Relaxed surfaces of ZrGe2 (Cmcm)

Miller indices refer to the conventional cell with roughly a = 3.8 Å, b = 15.1 Å, c = 3.8 Å. A slab's termination, or an adsorbate's site, needn't be the most stable one. Unless it was free, the lattice is the bulk crystal's, which may come from another functional.

A (021) slab with H added as an adsorbate (24 Ge, 1 H and 12 Zr atoms), relaxed in RPBE with the first 18 atoms held:
37
Lattice="7.7481 0 0 1.937 8.5366 0 0 0 24.3758" pbc="T T F"
Ge 3.875 5.962 6.31
Ge 7.749 5.962 6.31
Ge 3.874 2.055 6.535
Ge 7.748 2.055 6.535
Zr 1.937 7.799 7.425
Zr 5.811 7.799 7.425
Zr 1.937 4.201 7.656
Zr 5.811 4.201 7.656
Ge 1.936 1.318 8.177
Ge 5.811 1.318 8.177
Ge 3.874 6.26 8.803
Ge 7.748 6.26 8.803
Ge 3.874 3.795 9.632
Ge 7.748 3.795 9.632
Ge 3.874 0.384 10.091
Ge 7.748 0.384 10.091
Zr 1.937 6.103 10.809
Zr 5.811 6.103 10.809
Zr 1.938 2.372 11.078
Zr 5.808 2.378 11.078
Ge 3.875 8.093 11.767
Ge 7.748 8.099 11.764
Ge 3.872 4.633 12.222
Ge 7.746 4.633 12.225
Ge 3.872 2.197 13.079
Ge 7.746 2.186 13.078
Ge 1.906 7.162 13.64
Ge 5.831 7.164 13.645
Zr 1.916 4.27 14.235
Zr 5.823 4.271 14.233
Zr 1.934 0.668 14.425
Zr 5.814 0.673 14.435
Ge 3.872 6.272 15.152
Ge 7.753 6.41 15.32
Ge 3.87 2.491 15.577
Ge 7.753 2.511 15.578
H 3.863 7.617 16.102

A (021) slab with Cl added as an adsorbate (1 Cl, 24 Ge and 12 Zr atoms), relaxed in RPBE with the first 18 atoms held:
37
Lattice="7.7481 0 0 1.937 8.5366 0 0 0 24.3758" pbc="T T F"
Ge 3.875 5.962 6.31
Ge 7.749 5.962 6.31
Ge 3.874 2.055 6.535
Ge 7.748 2.055 6.535
Zr 1.937 7.799 7.425
Zr 5.811 7.799 7.425
Zr 1.937 4.201 7.656
Zr 5.811 4.201 7.656
Ge 1.936 1.318 8.177
Ge 5.811 1.318 8.177
Ge 3.874 6.26 8.803
Ge 7.748 6.26 8.803
Ge 3.874 3.795 9.632
Ge 7.748 3.795 9.632
Ge 3.874 0.384 10.091
Ge 7.748 0.384 10.091
Zr 1.937 6.103 10.809
Zr 5.811 6.103 10.809
Zr 1.911 2.373 11.105
Zr 5.834 2.372 11.105
Ge 3.861 8.098 11.806
Ge 7.757 8.093 11.802
Ge 3.874 4.614 12.14
Ge 7.744 4.612 12.196
Ge 3.873 2.142 13.068
Ge 7.748 2.304 13.333
Ge 1.93 7.12 13.596
Ge 5.819 7.154 13.663
Zr 5.689 4.328 14.15
Zr 2.058 4.319 14.16
Zr 1.89 0.627 14.543
Zr 5.853 0.615 14.522
Ge 3.886 6.39 15.248
Ge 7.735 6.374 15.388
Ge 3.882 2.463 15.551
Ge 7.74 3.808 15.976
Cl 7.738 0.782 16.411

A (021) slab with Cl added as an adsorbate (1 Cl, 24 Ge and 12 Zr atoms), relaxed in RPBE with the first 18 atoms held:
37
Lattice="7.7481 0 0 1.937 8.5366 0 0 0 24.3758" pbc="T T F"
Ge 3.875 5.962 6.31
Ge 7.749 5.962 6.31
Ge 3.874 2.055 6.535
Ge 7.748 2.055 6.535
Zr 1.937 7.799 7.425
Zr 5.811 7.799 7.425
Zr 1.937 4.201 7.656
Zr 5.811 4.201 7.656
Ge 1.936 1.318 8.177
Ge 5.811 1.318 8.177
Ge 3.874 6.26 8.803
Ge 7.748 6.26 8.803
Ge 3.874 3.795 9.632
Ge 7.748 3.795 9.632
Ge 3.874 0.384 10.091
Ge 7.748 0.384 10.091
Zr 1.937 6.103 10.809
Zr 5.811 6.103 10.809
Zr 1.939 2.375 11.07
Zr 5.807 2.374 11.077
Ge 3.877 8.099 11.78
Ge 7.745 8.098 11.757
Ge 3.869 4.617 12.217
Ge 7.751 4.619 12.204
Ge 3.865 2.175 13.077
Ge 7.754 2.152 13.07
Ge 1.885 7.156 13.642
Ge 5.86 7.158 13.656
Zr 1.893 4.216 14.221
Zr 5.845 4.229 14.188
Zr 5.813 0.668 14.438
Zr 1.936 0.636 14.516
Ge 3.872 6.151 15.04
Ge 7.761 6.379 15.344
Ge 3.893 2.495 15.569
Ge 7.729 2.512 15.567
Cl 3.864 7.839 16.788

A (021) slab with Cl added as an adsorbate (1 Cl, 24 Ge and 12 Zr atoms), relaxed in RPBE with the first 18 atoms held:
37
Lattice="7.7481 0 0 1.937 8.5366 0 0 0 24.3758" pbc="T T F"
Ge 3.875 5.962 6.31
Ge 7.749 5.962 6.31
Ge 3.874 2.055 6.535
Ge 7.748 2.055 6.535
Zr 1.937 7.799 7.425
Zr 5.811 7.799 7.425
Zr 1.937 4.201 7.656
Zr 5.811 4.201 7.656
Ge 1.936 1.318 8.177
Ge 5.811 1.318 8.177
Ge 3.874 6.26 8.803
Ge 7.748 6.26 8.803
Ge 3.874 3.795 9.632
Ge 7.748 3.795 9.632
Ge 3.874 0.384 10.091
Ge 7.748 0.384 10.091
Zr 1.937 6.103 10.809
Zr 5.811 6.103 10.809
Zr 1.936 2.377 11.086
Zr 5.81 2.364 11.073
Ge 3.917 8.078 11.803
Ge 7.701 8.079 11.802
Ge 3.897 4.671 12.27
Ge 7.723 4.677 12.272
Ge 3.875 2.222 13.083
Ge 7.739 2.224 13.087
Ge 1.933 7.279 13.444
Ge 5.813 7.143 13.729
Zr 1.934 4.321 14.245
Zr 5.811 4.289 14.405
Zr 1.933 0.689 14.465
Zr 5.81 0.71 14.478
Ge 3.576 6.467 15.358
Ge 8.044 6.481 15.37
Ge 3.838 2.479 15.585
Ge 7.786 2.49 15.594
Cl 5.803 5.193 16.811

A (021) slab (24 Ge and 12 Zr atoms), relaxed in RPBE with the first 18 atoms held:
36
Lattice="7.7481 0 0 1.937 8.5366 0 0 0 24.3758" pbc="T T F"
Ge 3.875 5.962 6.31
Ge 7.749 5.962 6.31
Ge 3.874 2.055 6.535
Ge 7.748 2.055 6.535
Zr 1.937 7.799 7.425
Zr 5.811 7.799 7.425
Zr 1.937 4.201 7.656
Zr 5.811 4.201 7.656
Ge 1.936 1.318 8.177
Ge 5.811 1.318 8.177
Ge 3.874 6.26 8.803
Ge 7.748 6.26 8.803
Ge 3.874 3.795 9.632
Ge 7.748 3.795 9.632
Ge 3.874 0.384 10.091
Ge 7.748 0.384 10.091
Zr 1.937 6.103 10.809
Zr 5.811 6.103 10.809
Zr 1.9 2.384 11.106
Zr 5.846 2.385 11.109
Ge 3.862 8.1 11.783
Ge 7.764 8.092 11.78
Ge 7.749 4.613 12.215
Ge 3.875 4.668 12.163
Ge 3.876 2.216 13.039
Ge 7.741 2.315 13.448
Ge 5.804 7.141 13.63
Ge 1.934 7.165 13.673
Zr 5.686 4.347 14.191
Zr 2.063 4.35 14.195
Zr 5.707 0.633 14.375
Zr 2.037 0.672 14.387
Ge 3.882 6.489 15.307
Ge 7.747 6.443 15.449
Ge 3.895 2.507 15.543
Ge 7.748 3.896 16.033
